Relaxed point defects in Sn8W8O33 (P1)

Each is one defect in a periodic cell, named by the atoms that it adds and removes. Nearby atoms may have rearranged, and its site needn't be the most stable one. Unless it was free, the lattice is the bulk crystal's, which may come from another functional.

One O vacancy (O65Sn16W16), relaxed in r2SCAN+U:
97
Lattice="6.661 -0.0542 7.4827 8.3552 -0.1285 -7.4611 14.8727 11.7249 0.0633" pbc="T T T"
O 11.436 2.289 -6.949
W 19.713 8.551 -5.858
O 16.627 7.014 -5.564
O 20.547 10.252 -5.478
W 11.434 2.797 -5.233
O 9.377 2.286 -5.069
O 13.14 3.368 -5.121
O 11.735 1.119 -4.434
O 15.426 4.528 -4.432
O 19.576 8.062 -4.144
Sn 17.17 5.698 -3.869
Sn 20.781 11.587 -3.777
Sn 13.663 5.707 -3.612
Sn 24.818 11.507 -3.592
O 14.727 2.294 -3.23
O 7.281 2.372 -3.202
O 11.027 3.355 -3.215
O 15.257 7.037 -2.984
O 19.012 10.408 -2.96
O 21.31 9.193 -2.38
O 17.531 8.184 -2.263
W 22.997 8.568 -2.214
W 15.494 8.706 -2.171
W 19.257 8.674 -2.134
O 23.753 10.381 -1.907
O 10.177 1.113 -1.811
O 14.001 4.553 -1.824
O 19.971 6.999 -1.772
O 12.5 7.057 -1.831
O 16.234 10.435 -1.815
W 10.979 2.849 -1.489
W 14.791 2.773 -1.487
W 7.219 2.949 -1.51
O 8.951 3.434 -1.351
O 16.497 3.357 -1.424
O 12.671 2.296 -1.322
O 5.235 2.395 -1.289
O 15.081 1.118 -0.808
O 11.242 4.577 -0.75
O 7.512 1.187 -0.677
O 18.784 4.482 -0.659
O 15.39 8.136 -0.469
O 22.955 8.16 -0.466
Sn 9.015 -0.099 -0.405
O 19.241 9.272 -0.433
Sn 13.034 5.714 -0.189
Sn 20.427 5.766 -0.07
Sn 16.421 11.641 -0.016
Sn 9.479 5.759 0.127
Sn 16.966 5.745 0.171
Sn 27.407 11.412 0.19
Sn 20.579 11.647 0.272
O 10.568 2.428 0.537
O 14.429 3.352 0.498
O 6.93 3.465 0.534
O 11.105 7.028 0.788
O 18.669 6.979 0.818
O 14.868 10.323 0.809
O 22.488 10.505 0.765
O 25.421 11.526 0.754
O 20.927 8.247 1.388
O 24.685 9.077 1.411
O 17.17 9.223 1.377
O 13.387 8.093 1.53
W 15.09 8.681 1.568
W 18.869 8.709 1.582
W 22.673 8.662 1.576
O 6.103 1.222 1.901
O 13.533 1.159 1.922
O 17.343 4.493 1.936
O 9.833 4.644 1.947
O 15.909 6.965 1.863
O 19.602 10.434 1.957
W 14.325 2.768 2.213
W 6.84 2.916 2.247
W 10.597 2.875 2.271
O 12.314 3.452 2.356
O 8.548 2.387 2.465
O 14.575 4.544 3.023
O 10.902 1.225 3.066
O 18.773 8.189 3.306
O 15.142 9.232 3.304
O 22.605 9.239 3.278
Sn 16.347 5.675 3.553
Sn 19.951 11.669 3.742
Sn 12.823 5.69 3.785
Sn 23.952 11.599 3.985
O 10.295 3.492 4.279
O 14.387 7.026 4.544
O 18.164 10.457 4.576
O 20.462 9.248 5.104
O 16.712 8.211 5.237
W 18.44 8.686 5.321
O 9.476 1.216 5.615
O 13.19 4.579 5.626
W 10.175 2.895 5.98
O 18.483 9.266 7.06
